Relaxed surfaces of Cu3Ag17 (P1)

Miller indices refer to the conventional cell with roughly a = 5.8 Å, b = 6.4 Å, c = 10.0 Å, alpha = 96.9°, beta = 106.6°, gamma = 102.9°. A slab's termination, or an adsorbate's site, needn't be the most stable one. Unless it was free, the lattice is the bulk crystal's, which may come from another functional.

A (1-10) slab (51 Ag and 9 Cu atoms), relaxed in r2SCAN+rVV10 with the first 20 atoms held:
60
Lattice="7.5121 0 0 -3.1978 9.2869 0 0 0 26.0908" pbc="T T F"
Ag 5.987 0.285 11.832
Ag 1.162 1.194 11.918
Ag -0.988 3.048 11.886
Ag 1.684 4.037 11.917
Ag 4.373 4.926 11.916
Ag -0.441 5.959 11.942
Ag 2.244 6.871 11.863
Ag -2.56 7.743 11.915
Ag 3.791 2.067 11.967
Cu 0.04 8.67 11.998
Cu 2.735 0.818 14.18
Ag 5.42 1.837 14.232
Ag 0.636 2.723 14.237
Ag 3.29 3.684 14.242
Ag -1.509 4.684 14.215
Ag 1.147 5.601 14.23
Cu -0.949 7.522 14.163
Ag 1.622 8.382 14.19
Ag 3.851 6.546 14.252
Ag -3.119 9.243 14.259
Ag 3.267 3.702 7.245
Ag -1.569 4.633 7.225
Ag 1.115 5.555 7.233
Ag 2.708 0.897 7.272
Ag 5.45 1.798 7.305
Ag 0.552 2.682 7.314
Ag 3.827 6.581 7.29
Ag -1.029 7.459 7.254
Ag 1.728 8.351 7.308
Cu 7.497 -0.001 7.604
Ag 4.367 0.571 9.637
Cu -0.489 1.463 9.601
Ag 2.175 2.462 9.604
Ag 4.9 3.345 9.596
Ag 0.041 4.301 9.586
Ag 2.749 5.303 9.57
Ag -2.101 6.198 9.589
Ag 0.613 7.149 9.619
Cu 3.322 8.103 9.591
Ag -1.575 8.978 9.624
Ag 4.377 0.604 16.511
Ag 2.251 2.445 16.539
Ag -2.037 6.249 16.497
Ag 0.65 7.131 16.507
Cu 3.284 8.057 16.528
Ag -1.493 8.966 16.463
Ag -0.467 1.481 16.584
Ag 4.933 3.427 16.574
Ag 0.106 4.31 16.566
Ag 2.797 5.316 16.568
Cu 5.96 0.174 18.606
Cu 2.286 6.937 18.597
Ag 4.829 7.78 18.785
Ag 1.154 1.214 18.893
Ag 3.891 2.123 18.899
Ag -0.976 3.048 18.922
Ag 1.739 4.069 18.901
Ag 4.388 5.003 18.907
Ag -0.4 5.909 18.872
Ag 0.167 8.647 18.871

A (21-2) slab (85 Ag and 15 Cu atoms), relaxed in r2SCAN+rVV10 with the first 20 atoms held:
100
Lattice="9.8296 0 0 4.8917 14.1666 0 0 0 23.8141" pbc="T T F"
Ag 2.436 4.162 11.841
Ag 2.38 1.276 11.931
Ag 7.382 1.305 11.937
Ag 9.84 2.682 11.924
Ag 4.877 2.778 11.916
Ag 7.363 4.17 11.935
Ag 9.83 5.583 11.917
Ag 9.778 8.435 11.946
Ag 12.305 9.837 11.938
Ag 7.278 9.94 11.939
Cu 4.922 11.341 11.922
Ag 9.773 11.285 11.932
Cu 7.213 12.691 11.915
Ag 12.333 12.656 11.947
Cu 4.926 13.984 11.926
Ag 9.736 14.082 11.948
Ag 4.853 5.604 11.965
Ag 2.435 6.99 11.973
Ag 7.292 7.033 11.965
Ag 4.86 8.465 11.956
Ag 5.677 1.321 7.248
Ag 8.122 8.442 7.244
Ag 0.79 1.342 7.337
Ag 8.134 2.739 7.269
Ag 5.634 4.212 7.308
Ag 8.115 5.604 7.259
Ag 10.651 7.02 7.308
Ag 5.616 7.139 7.256
Ag 10.741 9.816 7.254
Ag 8.098 11.211 7.264
Ag 5.626 12.564 7.28
Ag 10.622 12.611 7.256
Ag 13.053 14.001 7.284
Ag 8.114 14.061 7.269
Ag 3.209 2.802 7.36
Ag 10.621 4.194 7.366
Ag 3.216 5.656 7.364
Cu 3.313 8.546 7.504
Cu 5.577 9.855 7.485
Cu 13.134 11.148 7.49
Ag 9.007 1.34 9.636
Ag 3.997 1.43 9.613
Ag 6.476 2.783 9.597
Cu 1.646 2.854 9.619
Cu 3.945 4.198 9.611
Ag 9.04 4.154 9.619
Cu 11.482 5.497 9.625
Ag 6.467 5.579 9.611
Ag 4.02 6.954 9.637
Ag 9.001 6.961 9.603
Ag 6.521 8.427 9.599
Ag 11.453 8.354 9.621
Ag 8.992 9.826 9.584
Ag 11.434 11.255 9.6
Ag 8.922 12.692 9.632
Ag 11.383 14.103 9.607
Ag 4.08 9.86 9.666
Ag 6.502 11.283 9.655
Ag 13.891 12.68 9.665
Ag 6.482 14.122 9.656
Ag 5.697 12.649 14.138
Ag 0.776 1.31 14.231
Ag 3.237 2.808 14.212
Ag 10.664 4.175 14.245
Cu 3.285 5.645 14.2
Cu 5.615 7.017 14.208
Cu 3.305 8.317 14.221
Ag 5.661 9.772 14.241
Ag 13.111 11.192 14.241
Ag 8.163 11.265 14.241
Ag 8.127 14.069 14.224
Ag 5.679 1.368 14.287
Ag 8.148 2.779 14.287
Ag 5.657 4.277 14.274
Ag 8.151 5.626 14.276
Ag 10.716 6.991 14.281
Ag 8.145 8.414 14.272
Ag 10.678 9.807 14.271
Ag 10.635 12.668 14.283
Ag 13.078 14.09 14.254
Cu 1.666 0.01 16.372
Cu 3.915 1.344 16.371
Cu 1.674 2.623 16.378
Ag 4.08 6.948 16.375
Ag 9.106 1.342 16.623
Ag 6.496 2.747 16.624
Ag 4.012 4.056 16.57
Ag 9.049 4.133 16.616
Ag 11.494 5.493 16.559
Ag 6.531 5.59 16.587
Ag 9.028 7 16.626
Ag 6.522 8.404 16.555
Ag 11.492 8.409 16.578
Ag 4.067 9.817 16.56
Ag 8.99 9.88 16.608
Ag 6.523 11.332 16.557
Ag 11.446 11.296 16.632
Ag 13.948 12.717 16.574
Ag 8.918 12.805 16.613
Ag 11.404 14.142 16.625

A (011) slab (51 Ag and 9 Cu atoms), relaxed in r2SCAN+rVV10 with the first 20 atoms held:
60
Lattice="5.687 0 0 1.4249 12.2626 0 0 0 26.1661" pbc="T T F"
Ag 4.274 2.53 11.834
Ag 5.665 0.06 11.908
Ag 1.385 2.504 11.911
Ag 2.848 4.976 11.904
Ag 2.819 0.042 11.952
Ag 5.608 5.023 11.966
Ag 1.42 7.428 11.971
Ag 2.844 9.804 12
Ag 5.651 9.834 11.955
Cu 4.194 7.394 12.05
Ag 4.254 0.884 14.244
Ag 2.847 3.367 14.224
Ag 5.659 3.371 14.245
Ag 1.424 5.81 14.242
Cu 4.204 5.857 14.182
Cu 2.87 8.157 14.206
Ag 5.587 8.179 14.239
Ag 1.394 0.852 14.303
Ag 1.42 10.635 14.288
Ag 4.21 10.666 14.332
Ag 1.388 10.706 7.235
Ag 1.327 0.986 7.342
Ag 4.247 0.955 7.307
Ag 2.813 3.362 7.337
Ag 1.36 5.736 7.301
Ag 2.814 8.205 7.266
Ag 5.647 8.221 7.278
Ag 4.225 10.721 7.271
Ag 4.259 5.7 7.362
Cu 5.567 3.31 7.632
Ag 2.828 1.744 9.617
Cu 5.627 1.764 9.612
Ag 1.335 4.126 9.64
Cu 4.257 4.105 9.628
Ag 1.396 9.065 9.606
Ag 2.802 11.561 9.609
Ag 5.673 11.557 9.6
Ag 2.832 6.567 9.651
Ag 5.619 6.594 9.69
Ag 4.227 9.044 9.656
Ag 2.868 6.596 16.485
Ag 1.436 9.029 16.51
Ag 2.817 1.643 16.586
Ag 5.687 1.638 16.603
Ag 1.414 4.12 16.599
Ag 4.254 4.133 16.559
Ag 5.663 6.573 16.554
Ag 4.222 9.077 16.585
Cu 2.809 11.476 16.586
Ag 5.689 11.488 16.582
Cu 2.773 9.956 18.625
Cu 1.502 12.2 18.643
Ag 4.265 2.388 18.931
Ag 2.843 4.946 18.923
Ag 5.674 4.954 18.944
Ag 1.445 7.458 18.878
Ag 4.244 7.487 18.91
Ag 5.742 9.903 18.912
Ag 4.178 12.209 18.856
Ag 1.393 2.429 18.96

A (101) slab (51 Ag and 9 Cu atoms), relaxed in r2SCAN+rVV10 with the first 20 atoms held:
60
Lattice="6.3306 0 0 0.0107 12.6889 0 0 0 24.5692" pbc="T T F"
Ag 2.653 7.558 11.248
Ag 5.157 8.869 11.235
Ag 1.407 10.108 11.223
Ag 3.893 11.389 11.241
Ag 0.116 12.656 11.249
Ag 2.633 1.289 11.27
Ag 5.228 2.586 11.279
Cu 1.454 3.877 11.296
Cu 3.818 5.06 11.287
Ag 0.088 6.288 11.252
Ag 3.253 3.233 13.219
Ag 5.882 4.428 13.221
Cu 2.022 5.641 13.16
Ag 4.475 6.885 13.223
Ag 0.75 8.173 13.246
Ag 4.533 0.645 13.315
Ag 0.772 1.871 13.297
Ag 3.282 9.511 13.283
Ag 5.841 10.801 13.296
Ag 2.018 12.082 13.346
Ag 2.645 1.235 7.201
Ag 5.156 2.578 7.206
Ag 1.393 3.825 7.189
Ag 3.915 5.188 7.198
Ag 0.194 6.47 7.217
Ag 1.314 9.985 7.222
Ag 3.874 11.239 7.224
Ag 0.09 12.657 7.197
Cu 2.736 7.697 7.546
Cu 5.029 8.812 7.549
Ag 4.529 0.638 9.207
Ag 0.764 1.921 9.236
Ag 0.773 8.232 9.248
Cu 3.264 9.471 9.23
Ag 5.752 10.742 9.203
Ag 2.012 11.978 9.183
Ag 3.277 3.214 9.285
Ag 5.819 4.443 9.251
Ag 2.024 5.671 9.257
Ag 4.537 6.941 9.28
Cu 2.608 1.27 15.238
Ag 5.119 2.504 15.244
Ag 1.392 3.802 15.245
Cu 0.172 0.019 15.268
Ag 3.893 5.052 15.297
Ag 0.126 6.295 15.281
Ag 2.635 7.559 15.289
Ag 5.185 8.843 15.308
Ag 1.399 10.164 15.319
Ag 3.983 11.473 15.322
Cu 0.763 1.836 16.861
Ag 4.699 0.666 17.24
Ag 3.149 3.006 17.249
Ag 2.033 12.244 17.193
Ag 5.801 4.272 17.296
Ag 1.994 5.646 17.346
Ag 4.556 6.922 17.334
Ag 0.766 8.222 17.334
Ag 3.3 9.553 17.317
Ag 5.891 10.82 17.29

A (01-1) slab (34 Ag and 6 Cu atoms), relaxed in r2SCAN+rVV10 with the first 16 atoms held:
40
Lattice="5.687 0 0 -1.451 10.1368 0 0 0 24.9987" pbc="T T F"
Ag -0.057 1.921 10.538
Ag 2.803 1.988 10.544
Ag -0.066 4.777 11.079
Ag 2.823 4.858 11.071
Ag -0.145 7.532 11.606
Cu 2.824 7.553 11.572
Ag 4.249 0.1 12.184
Ag 1.37 0.155 12.193
Ag 1.396 3.013 12.806
Ag 4.208 2.995 12.818
Ag 1.397 5.785 13.336
Ag 4.157 5.747 13.405
Ag 1.375 8.483 13.871
Ag 4.165 8.455 13.917
Ag 2.809 1.205 14.45
Ag -0.038 1.158 14.45
Ag -0.083 5.625 7.318
Ag 2.82 5.625 7.309
Ag -0.129 8.328 7.846
Ag 2.796 8.352 7.794
Ag 1.346 0.898 8.336
Ag 4.23 0.936 8.311
Ag 1.368 3.685 8.767
Ag 4.215 3.731 8.804
Ag 1.377 6.562 9.47
Cu 4.162 6.638 9.476
Cu 4.149 9.221 10.003
Ag 1.372 9.302 10.008
Ag -0.057 3.967 15.025
Cu 2.79 4.011 15.003
Ag -0.053 6.744 15.571
Cu 2.776 6.693 15.557
Ag 2.766 9.508 16.19
Ag -0.051 9.61 16.257
Ag 4.232 2.173 16.684
Ag 1.441 2.329 16.682
Cu 1.474 5.009 16.858
Ag 4.1 4.934 17.152
Ag 1.413 7.537 17.717
Ag 4.195 7.663 17.715

A (1-10) slab (51 Ag and 9 Cu atoms), relaxed in r2SCAN+rVV10 with the first 20 atoms held:
60
Lattice="7.5121 0 0 -3.1978 9.2869 0 0 0 26.1311" pbc="T T F"
Cu 7.005 1.435 11.848
Cu 3.322 8.139 11.832
Ag 4.35 0.573 11.927
Ag 2.178 2.454 11.901
Ag 4.907 3.34 11.905
Ag 0.049 4.301 11.911
Ag 2.762 5.301 11.884
Ag -2.094 6.218 11.898
Ag 0.61 7.164 11.92
Ag -1.619 8.999 11.859
Ag 5.987 0.285 14.133
Ag 1.162 1.194 14.218
Ag -0.988 3.048 14.186
Ag 1.684 4.037 14.218
Ag 4.373 4.926 14.217
Ag -0.441 5.959 14.243
Ag 2.244 6.871 14.163
Ag -2.56 7.743 14.216
Ag 3.791 2.067 14.268
Cu 0.04 8.67 14.299
Ag 6.443 3.065 7.225
Ag 1.665 3.955 7.23
Ag 4.315 4.912 7.22
Ag -0.484 5.926 7.205
Ag 2.167 6.832 7.217
Ag 5.901 0.314 7.28
Ag 1.176 1.183 7.292
Ag -2.616 7.78 7.285
Cu 0.109 8.723 7.446
Cu 3.806 2.083 7.459
Ag 2.72 0.903 9.582
Ag 5.442 1.813 9.61
Ag 0.545 2.695 9.617
Ag 3.271 3.694 9.561
Ag -1.565 4.646 9.557
Ag 1.12 5.544 9.56
Ag 3.821 6.565 9.592
Ag -1.014 7.46 9.554
Ag 1.719 8.346 9.604
Cu 4.311 9.282 9.687
Cu -0.951 7.52 16.447
Cu 2.738 0.83 16.463
Ag 5.43 1.847 16.538
Ag 0.649 2.742 16.549
Ag -1.496 4.678 16.537
Ag 1.154 5.597 16.538
Ag 3.867 6.522 16.518
Ag 1.61 8.389 16.463
Ag -3.109 9.265 16.513
Ag 3.305 3.672 16.557
Cu 3.271 8.055 18.615
Ag -1.5 8.96 18.723
Ag 4.381 0.592 18.826
Ag 2.254 2.435 18.847
Ag -2.05 6.261 18.805
Ag 0.652 7.136 18.826
Ag -0.465 1.473 18.89
Ag 4.936 3.417 18.908
Ag 0.108 4.323 18.903
Ag 2.8 5.318 18.88

A (011) slab (51 Ag and 9 Cu atoms), relaxed in r2SCAN+rVV10 with the first 20 atoms held:
60
Lattice="5.687 0 0 1.4249 12.2626 0 0 0 26.1699" pbc="T T F"
Cu 4.204 5.857 11.834
Ag 4.254 0.884 11.896
Ag 2.847 3.367 11.875
Ag 5.659 3.371 11.897
Ag 1.424 5.81 11.894
Cu 2.87 8.157 11.858
Ag 5.587 8.179 11.891
Ag 1.42 10.635 11.94
Ag 1.394 0.852 11.955
Ag 4.21 10.666 11.984
Ag 2.868 6.607 14.119
Ag 2.821 1.649 14.24
Ag 1.413 4.119 14.238
Ag 4.26 4.138 14.194
Ag 5.666 6.582 14.197
Ag 1.442 9.054 14.19
Ag 5.7 1.619 14.286
Ag 4.203 9.101 14.252
Cu 2.788 11.472 14.336
Ag 5.702 11.506 14.257
Ag 2.863 1.784 7.225
Ag 1.399 9.072 7.237
Ag 2.813 11.595 7.23
Ag 5.683 11.58 7.225
Ag 1.326 4.125 7.276
Ag 2.838 6.562 7.3
Ag 5.616 6.592 7.334
Ag 4.232 9.05 7.304
Cu 5.639 1.763 7.434
Cu 4.271 4.124 7.457
Ag 2.818 0.042 9.589
Ag 5.672 0.041 9.575
Ag 1.394 2.514 9.58
Ag 4.253 2.518 9.557
Ag 2.841 5.002 9.587
Ag 5.613 5.042 9.637
Ag 1.419 7.441 9.617
Ag 2.847 9.806 9.641
Ag 5.651 9.835 9.599
Cu 4.194 7.406 9.707
Ag 4.271 2.441 16.546
Ag 2.845 4.96 16.536
Ag 1.441 7.446 16.518
Ag 4.247 7.459 16.537
Cu 2.795 9.927 16.456
Ag 5.704 9.879 16.525
Cu 1.468 12.22 16.477
Ag 4.184 12.239 16.509
Ag 1.396 2.467 16.581
Ag 5.676 4.954 16.56
Cu 5.672 3.3 18.693
Ag 1.462 10.675 18.738
Ag 4.295 0.845 18.789
Ag 2.844 8.212 18.846
Ag 4.26 10.646 18.826
Ag 1.387 0.88 18.851
Ag 2.855 3.285 18.892
Ag 1.406 5.699 18.9
Ag 4.28 5.709 18.91
Ag 5.695 8.194 18.901

A (02-1) slab (68 Ag and 12 Cu atoms), relaxed in r2SCAN+rVV10 with the first 30 atoms held:
80
Lattice="5.687 0 0 1.3794 18.5562 0 0 0 26.3285" pbc="T T F"
Ag 1.375 10.475 11.137
Ag 4.165 10.461 11.189
Ag 1.397 7.741 11.443
Ag 4.157 7.726 11.519
Ag 1.396 4.938 11.774
Ag 4.208 4.925 11.791
Ag 1.37 2.029 12.054
Ag 4.249 1.974 12.061
Ag 2.685 17.777 12.327
Cu 5.655 17.787 12.288
Ag 5.653 15.067 12.626
Ag 2.764 14.991 12.658
Ag 2.774 12.106 13.004
Ag 5.633 12.171 12.99
Ag 5.656 9.315 13.324
Cu 2.743 9.234 13.351
Ag 5.66 6.543 13.616
Cu 2.753 6.618 13.611
Ag 2.809 3.712 13.888
Ag 5.649 3.667 13.902
Ag 2.826 0.812 14.199
Ag 5.616 0.798 14.251
Ag 4.227 16.634 14.505
Ag 1.301 16.619 14.581
Ag 4.227 13.831 14.836
Ag 1.351 13.818 14.853
Ag 1.393 10.867 15.123
Ag 4.2 10.922 15.116
Cu 1.419 8.124 15.351
Ag 4.136 8.114 15.39
Ag 1.416 9.974 7.279
Ag 1.373 7.225 7.469
Cu 4.105 9.889 7.56
Ag 1.352 4.39 7.74
Ag 4.197 4.553 7.719
Cu 4.126 7.403 7.753
Ag 4.223 1.636 8.105
Ag 1.338 1.558 8.154
Ag 5.631 17.401 8.447
Ag 2.703 17.363 8.506
Ag 2.764 14.589 8.721
Ag 5.649 14.611 8.716
Ag 2.782 11.723 8.926
Ag 5.6 11.745 8.869
Cu 2.774 8.864 9.332
Ag 5.625 8.872 9.332
Ag 2.781 6.123 9.586
Ag 5.612 6.074 9.59
Ag 5.629 3.227 9.926
Ag 2.801 3.281 9.905
Cu 5.603 0.35 10.28
Ag 2.826 0.423 10.263
Ag 4.207 16.187 10.554
Cu 1.305 16.265 10.55
Ag 4.204 13.307 10.809
Ag 1.356 13.355 10.802
Ag 4.216 5.308 15.731
Ag 1.418 5.383 15.707
Ag 4.229 2.429 16.086
Ag 1.403 2.503 16.073
Ag 2.774 18.233 16.377
Cu 5.605 18.181 16.361
Cu 5.618 15.463 16.64
Ag 2.779 15.426 16.666
Ag 2.794 12.573 16.968
Ag 5.635 12.625 16.959
Ag 2.766 9.67 17.349
Ag 5.632 9.707 17.296
Ag 5.674 6.976 17.511
Ag 2.798 6.917 17.597
Ag 2.82 4.072 17.931
Ag 5.665 4.151 17.896
Cu 4.303 16.995 18.112
Ag 2.872 1.139 18.207
Ag 5.671 1.287 18.207
Ag 6.932 17.035 18.401
Ag 4.266 14.377 18.749
Ag 1.371 14.257 18.781
Ag 1.359 11.424 19.077
Ag 4.212 11.472 19.073

A (001) slab (34 Ag and 6 Cu atoms), relaxed in r2SCAN+rVV10 with the first 20 atoms held:
40
Lattice="5.687 0 0 -1.4056 6.1726 0 0 0 31.9295" pbc="T T F"
Ag 1.423 0.415 11.788
Ag 4.184 0.492 11.794
Cu 2.779 2.706 12.632
Ag -0.001 2.721 12.706
Ag 1.443 4.918 13.578
Ag 4.241 4.96 13.649
Ag 1.422 1.093 14.528
Ag 4.234 1.112 14.539
Ag 2.835 3.343 15.481
Ag -0.012 3.364 15.524
Ag 1.423 5.641 16.406
Ag 4.251 5.664 16.468
Ag 1.396 1.734 17.38
Ag 4.275 1.748 17.433
Ag 2.852 4.014 18.32
Ag -0.045 4.068 18.326
Ag 2.852 0.157 19.197
Cu 5.626 0.194 19.275
Cu 4.301 2.316 20.127
Ag 1.332 2.356 20.131
Ag -0.035 1.364 7.31
Ag 2.803 1.413 7.438
Ag 4.232 3.689 8.132
Ag 1.414 3.68 8.214
Ag -0.008 5.89 9.124
Ag 2.794 5.926 9.121
Ag -0.012 2.081 9.997
Cu 2.763 2.122 10.097
Cu 1.442 4.244 10.933
Ag 4.163 4.272 10.935
Ag -0.05 4.744 20.995
Ag 2.876 4.668 20.986
Cu -0.058 0.792 21.812
Ag 2.861 0.801 21.906
Ag 4.295 3.036 22.79
Ag 1.424 3.075 22.858
Ag 0.008 5.324 23.762
Ag 2.879 5.311 23.753
Ag 0.006 1.401 24.524
Ag 2.854 1.432 24.637

A (21-2) slab (85 Ag and 15 Cu atoms), relaxed in r2SCAN+rVV10 with the first 40 atoms held:
100
Lattice="9.8296 0 0 4.8917 14.1666 0 0 0 25.9293" pbc="T T F"
Ag 4.877 2.778 11.842
Ag 2.436 4.162 11.768
Ag 9.83 5.583 11.843
Cu 4.922 11.341 11.848
Cu 7.213 12.691 11.841
Ag 2.38 1.276 11.857
Ag 7.382 1.305 11.863
Ag 9.84 2.682 11.85
Ag 7.363 4.17 11.862
Ag 4.853 5.604 11.891
Ag 2.435 6.99 11.899
Ag 7.292 7.033 11.892
Ag 9.778 8.435 11.872
Ag 4.86 8.465 11.882
Ag 12.305 9.837 11.865
Ag 7.278 9.94 11.866
Ag 9.773 11.285 11.859
Ag 12.333 12.656 11.873
Cu 4.926 13.984 11.852
Ag 9.736 14.082 11.874
Ag 5.709 12.665 14.088
Ag 0.815 1.327 14.22
Ag 5.673 1.371 14.212
Ag 3.24 2.802 14.203
Ag 8.159 2.772 14.193
Ag 10.686 4.174 14.185
Ag 5.658 4.277 14.186
Ag 8.154 5.623 14.179
Cu 3.303 5.679 14.169
Cu 5.594 7.028 14.162
Ag 10.713 6.993 14.194
Cu 3.306 8.321 14.173
Ag 8.116 8.419 14.195
Ag 5.652 9.78 14.178
Ag 10.654 9.809 14.184
Ag 13.112 11.185 14.171
Ag 8.149 11.282 14.163
Ag 10.635 12.674 14.182
Ag 8.126 14.107 14.212
Ag 13.102 14.087 14.164
Ag 5.655 1.315 7.181
Ag 8.115 2.736 7.218
Ag 5.606 4.206 7.242
Ag 8.103 5.596 7.191
Ag 10.635 7.017 7.235
Ag 5.604 7.127 7.187
Ag 8.108 8.435 7.174
Ag 10.73 9.809 7.186
Ag 8.085 11.207 7.189
Ag 5.607 12.525 7.231
Ag 10.603 12.6 7.181
Ag 13.035 13.988 7.242
Ag 8.092 14.058 7.216
Ag 3.167 2.779 7.334
Ag 10.606 4.173 7.339
Ag 3.195 5.642 7.295
Cu 3.302 8.544 7.436
Cu 5.565 9.83 7.411
Cu 13.12 11.138 7.419
Ag 1.576 0.009 9.515
Ag 3.996 1.424 9.55
Ag 9.05 1.364 9.496
Ag 6.478 2.778 9.529
Cu 3.939 4.193 9.541
Ag 6.455 5.58 9.54
Ag 8.989 6.965 9.536
Ag 6.514 8.433 9.53
Ag 11.446 8.352 9.55
Ag 8.984 9.83 9.512
Ag 11.428 11.257 9.529
Ag 11.392 14.109 9.541
Cu 1.638 2.853 9.578
Ag 9.028 4.157 9.554
Cu 11.475 5.497 9.559
Ag 4.011 6.953 9.564
Ag 4.076 9.866 9.599
Ag 6.5 11.297 9.59
Ag 8.911 12.701 9.562
Ag 13.898 12.7 9.598
Cu 4.045 1.368 16.33
Cu 6.496 14.073 16.308
Cu 1.659 2.698 16.352
Ag 4.083 6.961 16.351
Ag 6.524 2.752 16.545
Ag 9.05 4.14 16.532
Ag 11.501 5.512 16.493
Ag 6.536 5.594 16.5
Ag 9.024 7.005 16.536
Ag 6.52 8.409 16.498
Ag 11.484 8.418 16.494
Ag 4.058 9.82 16.504
Ag 8.985 9.889 16.529
Ag 6.52 11.315 16.5
Ag 11.428 11.301 16.545
Ag 13.927 12.705 16.506
Ag 11.42 14.142 16.542
Ag 9.125 1.342 16.599
Ag 4.032 4.07 16.556
Ag 8.911 12.825 16.6
Ag 2.445 1.226 18.28

A (010) slab (34 Ag and 6 Cu atoms), relaxed in r2SCAN+rVV10 with the first 12 atoms held:
40
Lattice="5.687 0 0 2.8304 9.4054 0 0 0 26.4503" pbc="T T F"
Cu 4.275 1.267 11.95
Ag 1.306 1.27 11.99
Ag 2.809 6.024 12.003
Ag 5.649 5.986 12.031
Ag 2.826 3.383 13.241
Ag 4.215 8.149 13.209
Ag 7.104 8.21 13.154
Ag 5.616 3.388 13.295
Ag 2.848 0.898 14.421
Ag 7.084 5.591 14.441
Ag 5.608 0.909 14.498
Ag 4.225 5.534 14.476
Ag 1.35 2.15 7.418
Ag 4.254 2.157 7.384
Ag 5.647 4.341 8.416
Ag 2.809 4.352 8.381
Ag 4.155 9.025 8.511
Ag 7.077 9.013 8.457
Ag 4.213 6.484 9.573
Ag 7.09 6.489 9.562
Cu 5.604 1.632 9.721
Ag 2.831 1.709 9.705
Ag 1.374 3.843 10.812
Ag 4.257 3.796 10.831
Cu 2.76 8.64 10.811
Ag 5.654 8.572 10.837
Ag 5.677 7.751 15.649
Cu 4.222 3.008 15.666
Ag 1.4 3.058 15.665
Ag 2.804 7.721 15.676
Ag 1.4 0.483 16.81
Cu 4.238 0.526 16.788
Ag 5.659 5.142 16.926
Ag 2.853 5.046 17.011
Cu 2.918 2.459 17.7
Ag 5.555 2.575 17.965
Ag 4.256 7.278 18.119
Ag 7.09 7.302 18.075
Ag 5.669 0.059 19.125
Ag 2.888 0.178 19.072

A (01-2) slab (51 Ag and 9 Cu atoms), relaxed in r2SCAN+rVV10 with the first 20 atoms held:
60
Lattice="5.687 0 0 -0.0454 13.9014 0 0 0 27.4335" pbc="T T F"
Ag 4.204 11.486 12.028
Ag 1.379 4.611 12.127
Ag 1.324 11.532 12.059
Cu 4.158 4.671 12.173
Ag 5.621 2.309 12.903
Ag 2.823 2.387 12.929
Ag 2.781 9.2 12.864
Ag 5.571 9.156 12.895
Cu 4.148 6.806 13.706
Ag 1.375 6.885 13.74
Ag 1.396 -0.001 13.771
Ag 4.162 13.879 13.775
Ag 5.542 4.618 14.496
Cu 2.824 4.651 14.473
Ag 5.604 11.539 14.529
Ag 2.763 11.583 14.547
Ag 4.179 9.19 15.344
Ag 1.397 2.321 15.375
Ag 4.157 2.259 15.422
Ag 1.352 9.249 15.376
Ag 4.206 11.453 7.346
Ag 1.262 11.373 7.385
Ag 2.784 9.172 8.065
Cu 5.514 9.297 8.323
Ag 1.321 6.938 8.815
Ag 1.303 13.77 8.827
Ag 4.184 13.835 8.835
Ag 4.223 6.989 8.85
Ag 2.799 4.64 9.673
Ag 5.606 4.625 9.69
Ag 2.779 11.516 9.688
Cu 5.562 11.483 9.678
Ag 1.364 2.282 10.328
Ag 4.209 2.329 10.401
Ag 1.292 9.238 10.459
Cu 4.207 9.26 10.464
Ag 2.798 0.014 11.287
Ag 2.802 6.936 11.297
Ag 5.563 6.887 11.342
Ag 5.591 13.855 11.263
Ag 2.799 6.86 16.113
Ag 5.602 6.903 16.148
Ag 5.595 13.829 16.186
Cu 2.739 13.878 16.185
Ag 1.374 4.57 16.933
Ag 4.165 4.542 16.97
Ag 4.18 11.54 17.052
Ag 1.381 11.631 17.143
Cu 2.777 2.199 17.748
Ag 5.632 2.248 17.777
Ag 2.772 9.222 17.855
Ag 5.623 9.243 17.86
Cu 1.472 0.138 18.289
Ag 4.059 13.873 18.532
Ag 1.358 6.896 18.637
Ag 4.198 6.894 18.656
Ag 2.767 4.543 19.419
Ag 5.636 4.584 19.467
Ag 1.414 2.135 20.059
Ag 4.195 2.253 20.116

A (-113) slab (68 Ag and 12 Cu atoms), relaxed in r2SCAN+rVV10 with the first 30 atoms held:
80
Lattice="7.5121 0 0 -0.9861 15.7602 0 0 0 25.1878" pbc="T T F"
Ag 4.35 2.259 10.727
Ag 0.103 10.124 10.698
Ag 3.923 15.245 10.943
Ag 0.636 7.338 11.006
Ag 4.388 12.482 11.195
Ag 1.162 4.572 11.26
Ag 1.578 1.792 11.453
Ag 4.925 9.705 11.483
Ag 1.214 14.788 11.687
Ag 5.42 6.916 11.785
Ag 5.987 4.067 12.021
Ag 1.733 12.036 11.996
Cu 6.52 1.363 12.199
Ag 2.254 9.211 12.34
Ag 6.041 14.427 12.529
Cu 2.735 6.388 12.659
Cu 3.238 3.788 12.895
Ag 6.531 11.588 12.891
Ag 3.808 0.98 13.101
Ag -0.48 8.82 13.243
Ag 3.344 13.917 13.427
Ag 0.079 6.052 13.456
Ag 0.638 3.277 13.673
Ag 3.877 11.131 13.735
Ag 1.104 0.515 13.924
Ag 4.403 8.365 13.989
Ag 4.82 5.585 14.182
Ag 0.655 13.498 14.212
Ag 5.442 2.82 14.417
Ag 1.149 10.708 14.515
Ag -0.035 3.875 7.578
Cu 2.806 14.44 7.635
Ag 3.786 9.194 7.717
Cu 3.347 12.041 7.843
Ag 0.503 1.178 7.881
Ag 4.326 6.32 7.992
Ag 0.218 14.244 8.035
Ag 0.777 11.509 8.204
Ag 4.861 3.544 8.3
Ag 5.377 0.791 8.454
Ag 1.133 8.68 8.476
Ag 1.634 5.902 8.686
Ag 5.059 13.846 8.702
Ag 5.566 11.034 8.89
Ag 2.195 3.138 8.999
Ag 6.004 8.233 9.227
Ag 2.75 0.387 9.288
Ag 6.507 5.458 9.588
Cu 2.272 13.326 9.673
Cu 6.976 2.575 9.932
Ag 2.798 10.569 9.874
Ag 3.278 7.756 10.149
Cu 6.508 15.745 10.183
Ag -0.416 12.925 10.383
Ag 3.775 5.015 10.505
Ag 5.975 0.092 14.736
Ag 1.723 7.858 14.728
Cu 2.257 5.158 14.923
Ag 5.5 13.044 15.065
Ag 2.782 2.479 15.258
Cu 5.986 10.263 15.251
Cu 6.493 7.468 15.499
Ag 2.281 15.369 15.645
Ag 7.034 4.728 15.861
Ag 2.76 12.596 15.987
Ag 0.049 1.969 16.219
Ag 3.164 9.78 16.247
Ag 3.784 6.986 16.43
Ag -0.368 14.944 16.496
Ag 4.412 4.29 16.733
Ag 0.105 12.125 16.692
Ag 0.421 9.316 16.865
Ag 4.927 1.521 16.957
Ag 1.155 6.622 17.107
Cu 5.409 8.899 17.177
Ag 4.467 14.483 17.216
Ag 1.738 3.95 17.367
Ag 5.007 11.541 17.364
Ag 2.268 1.186 17.702
Ag 6.041 6.417 17.86
